Relaxed structures: Pm-3m VIr3(110) on P42/mnm TaO2(110)

4 cells of VIr3(110) on 4 of TaO2(110), with [001] along [1-11]; the film is strained by +1.5% and −3.6% in the plane and +0.7% along its normal. The learned potential PET-MAD placed the film on the substrate, for up to three pairs of terminations. DFT then relaxed up to 6 Å on each side of the interface, with the rest of the substrate held and the rest of the film rigid, and the same atoms of each slab alone.

The interface (60 Ir, 64 O, 32 Ta and 20 V atoms), relaxed in r2SCAN+rVV10:
176
Lattice="2.8534 6.9976 0 -8.5602 6.9976 0 0 0 40.32" pbc="T T F"
O -8.555 7.001 6.782
O -5.702 7.001 6.782
O -2.848 7.001 6.782
O 0.005 7.001 6.782
O -1.42 2.078 7.915
O -4.274 4.9 7.896
O -1.421 4.9 7.896
O 1.432 4.9 7.896
O -7.127 9.075 7.915
O -4.274 9.075 7.915
O -1.42 9.075 7.915
O -4.274 11.897 7.896
Ta -7.128 6.985 8.036
Ta -4.274 6.985 8.036
Ta -1.421 6.985 8.036
Ta 1.433 6.985 8.036
Ta -2.842 3.491 8.354
Ta 0.011 3.491 8.354
Ta -5.696 10.488 8.354
Ta -2.842 10.488 8.354
O -5.704 6.989 9.525
O -2.851 6.989 9.525
O 0.003 6.989 9.525
O -5.704 13.986 9.525
O -2.854 3.501 10.201
O -0.001 3.501 10.201
O -5.707 10.499 10.201
O -2.854 10.499 10.201
O -1.43 1.504 11.603
O -4.28 5.492 11.607
O -1.427 5.492 11.607
O 1.426 5.492 11.607
O -7.137 8.502 11.603
O -4.284 8.502 11.603
O -1.43 8.502 11.603
O -4.28 12.49 11.607
Ta -4.278 3.498 11.745
Ta -1.425 3.498 11.745
Ta -5.707 6.996 11.664
Ta -2.853 6.996 11.664
Ta 0 6.996 11.664
Ta 2.853 6.996 11.664
Ta -7.132 10.495 11.745
Ta -4.278 10.495 11.745
O -2.853 3.499 13.193
O 0 3.499 13.193
O -5.707 10.496 13.193
O -2.853 10.496 13.193
O 0 0 13.689
O -5.707 6.997 13.689
O -2.853 6.997 13.689
O 0 6.998 13.689
O -1.401 1.907 15.072
O 1.427 4.962 15.117
O -1.487 5.097 15.109
O -4.285 8.971 15.138
O -7.123 9.081 15.063
O -1.466 9.059 15.132
O -4.266 12.04 15.059
O -4.281 4.96 15.166
Ta -4.132 6.93 15.236
Ta 1.281 6.926 15.224
Ta -7.149 7.123 15.186
Ta -1.397 7.083 15.203
Ta -5.636 10.532 15.227
Ta -2.747 3.488 15.301
Ta -0.135 3.506 15.3
Ta -2.924 10.521 15.281
O 0.005 0.036 16.404
O -5.701 6.976 16.364
O -2.829 7.001 16.703
O -0.024 7.02 16.728
O -5.666 10.606 17.134
O -3.146 3.421 17.248
O 0.336 3.401 17.161
O -2.959 10.426 17.272
Ta -1.34 3.403 18.084
O -1.398 5.371 18.408
O -4.465 8.005 18.392
Ta -4.57 9.817 18.447
O 1.549 5.895 18.499
O -1.431 1.435 18.621
O -4.264 5.439 18.604
O -1.511 8.514 18.714
Ta -0.153 6.994 18.82
Ta -2.771 6.86 18.864
Ta -1.549 10.503 18.902
O -0.061 3.416 19.629
O -2.66 3.449 19.741
O -6.854 7.668 19.702
Ta -0.204 0.302 19.774
Ta 1.496 4.464 19.778
O -5.914 9.856 19.789
O -3.275 10.264 19.783
O -5.04 12.347 19.793
Ta -5.348 6.452 19.992
Ir 0.905 6.226 21.431
V -6.39 8.744 21.449
Ir -0.339 2.529 21.549
Ir -3.831 7.806 21.452
Ir -2.493 11.28 21.47
V -2.822 3.435 21.589
V -1.479 6.927 21.592
V -4.916 12.2 21.647
Ir -6.879 10.938 22.637
Ir -3.364 5.595 22.712
Ir -5.863 6.519 22.726
Ir -8.34 7.345 22.678
Ir -0.866 4.758 22.84
Ir -1.876 9.1 22.761
Ir -4.415 9.943 22.815
Ir 0.616 8.337 22.868
Ir -6.426 8.716 24.088
V -0.333 2.566 24.169
Ir -2.854 3.475 24.226
V 1.092 6.062 24.178
Ir -1.403 6.957 24.222
V -3.888 7.828 24.224
V -2.478 11.328 24.151
Ir -4.972 12.206 24.201
Ir -0.863 4.766 25.513
Ir -3.371 5.653 25.513
Ir -5.861 6.541 25.512
Ir -8.355 7.397 25.517
Ir 0.56 8.276 25.522
Ir -1.951 9.148 25.518
Ir -4.446 10.007 25.511
Ir -6.922 10.894 25.525
Ir -0.34 2.586 26.874
V -2.837 3.461 26.874
Ir 1.087 6.085 26.874
V -1.41 6.96 26.874
Ir -3.907 7.834 26.874
V -6.404 8.709 26.874
Ir -2.48 11.333 26.874
V -4.977 12.208 26.874
Ir -0.875 4.773 28.226
Ir -3.372 5.647 28.226
Ir -5.869 6.522 28.226
Ir -8.365 7.397 28.226
Ir 0.552 8.271 28.226
Ir -1.945 9.146 28.226
Ir -4.442 10.021 28.226
Ir -6.939 10.896 28.226
V -0.336 2.587 29.608
Ir -2.836 3.461 29.552
V 1.091 6.085 29.608
Ir -1.41 6.96 29.552
V -3.902 7.835 29.608
Ir -6.403 8.709 29.552
V -2.475 11.334 29.608
Ir -4.976 12.208 29.552
Ir -0.876 4.769 30.904
Ir -3.374 5.65 30.901
Ir -5.869 6.518 30.904
Ir -8.367 7.399 30.901
Ir 0.551 8.268 30.904
Ir -1.947 9.149 30.901
Ir -4.442 10.017 30.904
Ir -6.941 10.898 30.901
Ir -0.337 2.586 32.244
Ir 1.09 6.085 32.244
Ir -3.904 7.835 32.244
Ir -2.477 11.333 32.244
V -2.83 3.463 32.381
V -1.403 6.962 32.381
V -6.397 8.711 32.381
V -4.97 12.21 32.381
Ir -0.898 4.816 33.525
Ir -3.342 5.602 33.523
Ir -5.891 6.566 33.525
Ir -8.336 7.351 33.523
Ir 0.529 8.315 33.525
Ir -1.915 9.101 33.523
Ir -4.465 10.065 33.525
Ir -6.909 10.85 33.523

The strained slab of Pm-3m VIr3(110) alone (60 Ir and 20 V atoms), relaxed in r2SCAN+rVV10:
80
Lattice="2.8534 6.9976 0 -8.5602 6.9976 0 0 0 25.6" pbc="T T F"
Ir -0.309 2.557 6.817
Ir 1.118 6.056 6.817
Ir -3.876 7.805 6.817
Ir -2.449 11.304 6.817
V -2.805 3.433 6.939
V -1.377 6.932 6.939
V -6.371 8.681 6.939
V -4.944 12.18 6.939
Ir -0.855 4.739 7.969
Ir -3.331 5.623 7.972
Ir -5.849 6.489 7.969
Ir -8.325 7.373 7.972
Ir 0.571 8.238 7.969
Ir -1.904 9.122 7.972
Ir -4.422 9.987 7.97
Ir -6.898 10.871 7.971
V -0.306 2.56 9.444
Ir -2.805 3.432 9.405
V 1.12 6.059 9.444
Ir -1.379 6.931 9.405
V -3.873 7.808 9.444
Ir -6.372 8.68 9.405
V -2.446 11.307 9.444
Ir -4.945 12.179 9.405
Ir -0.841 4.747 10.765
Ir -3.344 5.616 10.764
Ir -5.835 6.497 10.765
Ir -8.337 7.366 10.764
Ir 0.586 8.246 10.765
Ir -1.917 9.115 10.764
Ir -4.408 9.996 10.766
Ir -6.911 10.864 10.764
Ir -0.308 2.558 12.123
V -2.805 3.433 12.123
Ir 1.119 6.057 12.123
V -1.378 6.931 12.123
Ir -3.875 7.806 12.123
V -6.371 8.681 12.123
Ir -2.448 11.305 12.123
V -4.945 12.18 12.123
Ir -0.843 4.745 13.476
Ir -3.34 5.62 13.476
Ir -5.836 6.494 13.476
Ir -8.333 7.369 13.476
Ir 0.584 8.243 13.476
Ir -1.913 9.118 13.476
Ir -4.41 9.993 13.476
Ir -6.906 10.868 13.476
Ir -2.804 3.433 14.802
Ir -1.377 6.932 14.802
Ir -6.371 8.681 14.802
Ir -4.944 12.18 14.802
V -0.303 2.559 14.858
V 1.123 6.057 14.858
V -3.87 7.807 14.858
V -2.443 11.306 14.858
Ir -0.843 4.741 16.154
Ir -3.342 5.622 16.15
Ir -5.837 6.49 16.154
Ir -8.335 7.371 16.15
Ir 0.583 8.239 16.154
Ir -1.915 9.121 16.15
Ir -4.41 9.989 16.154
Ir -6.909 10.87 16.15
Ir -0.305 2.558 17.494
Ir 1.122 6.057 17.494
Ir -3.871 7.807 17.494
Ir -2.445 11.305 17.494
V -2.798 3.435 17.631
V -1.371 6.934 17.631
V -6.364 8.683 17.631
V -4.938 12.182 17.631
Ir -0.866 4.788 18.775
Ir -3.31 5.574 18.773
Ir -5.859 6.538 18.775
Ir -8.303 7.323 18.773
Ir 0.561 8.287 18.775
Ir -1.883 9.072 18.773
Ir -4.433 10.037 18.775
Ir -6.877 10.822 18.773

The interface (60 Ir, 64 O, 32 Ta and 20 V atoms), relaxed in r2SCAN+rVV10:
176
Lattice="2.8534 6.9976 0 -8.5602 6.9976 0 0 0 40.32" pbc="T T F"
O -8.555 7.001 6.728
O -5.702 7.001 6.728
O -2.848 7.001 6.728
O 0.005 7.001 6.728
O -4.274 4.9 7.842
O -1.421 4.9 7.842
O 1.432 4.9 7.842
O -4.274 11.897 7.842
O -1.42 2.078 7.86
O -7.127 9.075 7.86
O -4.274 9.075 7.86
O -1.42 9.075 7.86
Ta -7.128 6.985 7.981
Ta -4.274 6.985 7.981
Ta -1.421 6.985 7.981
Ta 1.433 6.985 7.981
Ta -2.842 3.491 8.3
Ta 0.011 3.491 8.3
Ta -5.696 10.488 8.3
Ta -2.842 10.488 8.3
O -5.704 6.989 9.47
O -2.851 6.989 9.47
O 0.003 6.989 9.47
O -5.704 13.986 9.47
O -2.854 3.501 10.147
O -0.001 3.501 10.147
O -5.707 10.499 10.147
O -2.854 10.499 10.147
O -1.43 1.504 11.549
O -7.137 8.502 11.549
O -4.284 8.502 11.549
O -1.43 8.502 11.549
O -4.28 5.492 11.553
O -1.427 5.492 11.553
O 1.426 5.492 11.553
Ta -5.707 6.996 11.609
Ta -2.853 6.996 11.609
Ta 0 6.996 11.609
Ta 2.853 6.996 11.609
O -4.28 12.49 11.553
Ta -4.278 3.498 11.69
Ta -1.425 3.498 11.69
Ta -7.132 10.495 11.69
Ta -4.278 10.495 11.69
O -2.853 3.499 13.138
O 0 3.499 13.138
O -5.707 10.496 13.138
O -2.853 10.496 13.138
O 0 0 13.635
O -5.707 6.997 13.635
O -2.853 6.997 13.635
O 0 6.998 13.635
O 1.401 5.038 14.948
O -7.132 8.988 14.932
O -4.311 5.065 15.022
O -1.422 8.849 15.007
O -4.293 12.009 14.95
O -1.457 2.069 15.065
O -1.436 4.864 15.081
Ta -7.08 6.958 15.123
Ta 1.311 7.082 15.145
Ta -3.051 3.464 15.174
Ta 0.106 3.486 15.201
Ta -1.478 6.865 15.155
Ta -4.114 7.057 15.183
O -4.307 9.063 15.168
Ta -5.736 10.547 15.238
Ta -2.816 10.528 15.227
O 2.843 6.999 16.282
O -5.7 7.063 16.423
O 0.041 6.967 16.577
O -2.837 6.837 16.66
O -0.302 3.422 17.117
O -2.745 3.459 17.128
O -5.401 10.923 17.166
O -3.084 11.014 17.179
Ta -1.607 10.091 17.983
Ta -7.094 10.524 18.021
O -4.027 8.481 18.249
O -7.205 8.569 18.195
O 1.32 5.45 18.311
O -1.362 8.245 18.3
O -1.453 5.484 18.605
O -7.094 6.215 18.619
O -1.437 1.391 18.717
O -4.455 5.93 18.703
Ta -1.469 3.525 18.768
Ta 0.164 6.865 18.939
Ta -5.568 7.561 18.91
Ta -2.837 6.986 18.973
Ta -4.331 11.302 18.95
O -3.234 3.494 19.467
O -5.767 10.168 19.528
O 0.215 3.545 19.63
O -2.777 10.438 19.58
Ta 0.147 0.397 19.673
Ir -6.453 8.628 21.232
Ir 1.081 6.236 21.299
Ir -1.429 7.096 21.253
Ir -3.957 7.748 21.274
Ir -0.328 2.629 21.397
Ir -2.9 3.629 21.434
Ir -2.536 11.339 21.421
Ir -5.107 12.303 21.376
V 0.172 0.504 22.541
V 1.598 4.01 22.601
V -3.415 5.725 22.57
V -2.029 9.15 22.59
Ir -0.905 4.879 22.697
Ir -5.934 6.568 22.681
Ir 0.519 8.359 22.698
Ir -4.493 10.058 22.692
Ir -0.378 2.655 24.024
Ir -2.868 3.541 24.047
Ir -6.431 8.787 24.032
Ir -2.529 11.392 24.042
Ir 1.025 6.15 24.051
Ir -1.439 7.05 24.057
Ir -3.966 7.892 24.058
Ir -5.014 12.264 24.071
V -0.914 4.842 25.293
V -5.918 6.582 25.288
V 0.515 8.356 25.293
V -4.493 10.087 25.294
Ir 0.157 0.474 25.411
Ir 1.574 3.966 25.399
Ir -3.416 5.711 25.408
Ir -1.993 9.218 25.403
Ir -0.386 2.655 26.727
Ir -2.883 3.53 26.727
Ir -5.38 4.404 26.727
Ir 1.041 6.154 26.727
Ir -1.456 7.029 26.727
Ir -3.953 7.903 26.727
Ir -6.449 8.778 26.727
Ir -5.023 12.277 26.727
V 0.149 0.468 28.08
V 1.576 3.967 28.08
Ir -0.921 4.842 28.08
V -3.418 5.716 28.08
Ir -5.915 6.591 28.08
Ir 0.506 8.341 28.08
V -1.991 9.215 28.08
Ir -4.488 10.09 28.08
Ir -0.388 2.652 29.433
Ir -2.884 3.532 29.431
Ir -5.382 4.402 29.433
Ir 1.039 6.151 29.433
Ir -1.457 7.031 29.431
Ir -3.955 7.901 29.433
Ir -6.45 8.781 29.431
Ir -5.024 12.279 29.431
Ir 0.149 0.469 30.791
Ir 1.575 3.967 30.791
V -0.922 4.841 30.768
Ir -3.418 5.717 30.791
V -5.915 6.59 30.768
V 0.505 8.339 30.768
Ir -1.991 9.216 30.791
V -4.488 10.089 30.768
Ir -0.385 2.655 32.199
Ir -2.887 3.529 32.203
Ir -5.378 4.404 32.199
Ir 1.042 6.154 32.199
Ir -1.46 7.027 32.203
Ir -3.951 7.903 32.199
Ir -6.454 8.777 32.203
Ir -5.027 12.275 32.203
V 0.149 0.467 33.272
V 1.576 3.965 33.272
V -3.417 5.715 33.272
V -1.991 9.213 33.272
Ir -0.92 4.842 33.376
Ir -5.914 6.591 33.376
Ir 0.507 8.341 33.376
Ir -4.487 10.09 33.376

The strained slab of Pm-3m VIr3(110) alone (60 Ir and 20 V atoms), relaxed in r2SCAN+rVV10:
80
Lattice="2.8534 6.9976 0 -8.5602 6.9976 0 0 0 25.6" pbc="T T F"
Ir -0.519 2.12 6.825
Ir -3.074 3.096 6.827
Ir 0.908 5.619 6.825
Ir -1.647 6.595 6.827
Ir -4.086 7.369 6.825
Ir -6.64 8.344 6.827
Ir -2.659 10.867 6.825
Ir -5.214 11.843 6.827
V 1.415 3.483 7.991
V -3.579 5.233 7.991
V 2.842 6.982 7.991
V -2.152 8.731 7.991
Ir -1.082 4.358 8.081
Ir -6.076 6.107 8.081
Ir 0.344 7.856 8.081
Ir -4.649 9.606 8.081
Ir -0.551 2.177 9.45
Ir -3.041 3.039 9.45
Ir 0.876 5.676 9.45
Ir -1.614 6.538 9.45
Ir -4.118 7.425 9.45
Ir -6.607 8.287 9.45
Ir -2.691 10.924 9.45
Ir -5.181 11.786 9.45
V -1.082 4.358 10.742
V -6.075 6.107 10.742
V 0.345 7.857 10.742
V -4.649 9.606 10.742
Ir 1.414 3.483 10.812
Ir -3.579 5.232 10.812
Ir 2.841 6.982 10.812
Ir -2.153 8.731 10.812
Ir -0.548 2.171 12.125
Ir -3.045 3.046 12.125
Ir 0.879 5.67 12.125
Ir -1.618 6.544 12.125
Ir -4.115 7.419 12.125
Ir -6.611 8.294 12.125
Ir -2.688 10.918 12.125
Ir -5.185 11.793 12.125
V 1.414 3.483 13.477
Ir -1.083 4.358 13.477
V -3.58 5.232 13.477
Ir -6.076 6.107 13.477
V 2.84 6.982 13.477
Ir 0.344 7.856 13.477
V -2.153 8.731 13.477
Ir -4.65 9.606 13.477
Ir -0.55 2.168 14.83
Ir -3.046 3.048 14.829
Ir 0.877 5.667 14.83
Ir -1.619 6.547 14.829
Ir -4.117 7.416 14.83
Ir -6.612 8.296 14.829
Ir -2.69 10.915 14.83
Ir -5.186 11.795 14.829
Ir 1.413 3.483 16.188
V -1.083 4.357 16.165
Ir -3.58 5.233 16.188
V -6.077 6.106 16.165
Ir 2.84 6.982 16.188
V 0.343 7.855 16.165
Ir -2.153 8.731 16.188
V -4.65 9.605 16.165
Ir -0.547 2.171 17.596
Ir -3.049 3.044 17.6
Ir 0.88 5.669 17.596
Ir -1.622 6.543 17.6
Ir -4.113 7.419 17.596
Ir -6.616 8.293 17.6
Ir -2.687 10.918 17.596
Ir -5.189 11.791 17.6
V 1.414 3.481 18.669
V -3.579 5.231 18.669
V 2.841 6.98 18.669
V -2.153 8.729 18.669
Ir -1.082 4.358 18.773
Ir -6.076 6.107 18.773
Ir 0.345 7.857 18.773
Ir -4.649 9.606 18.773
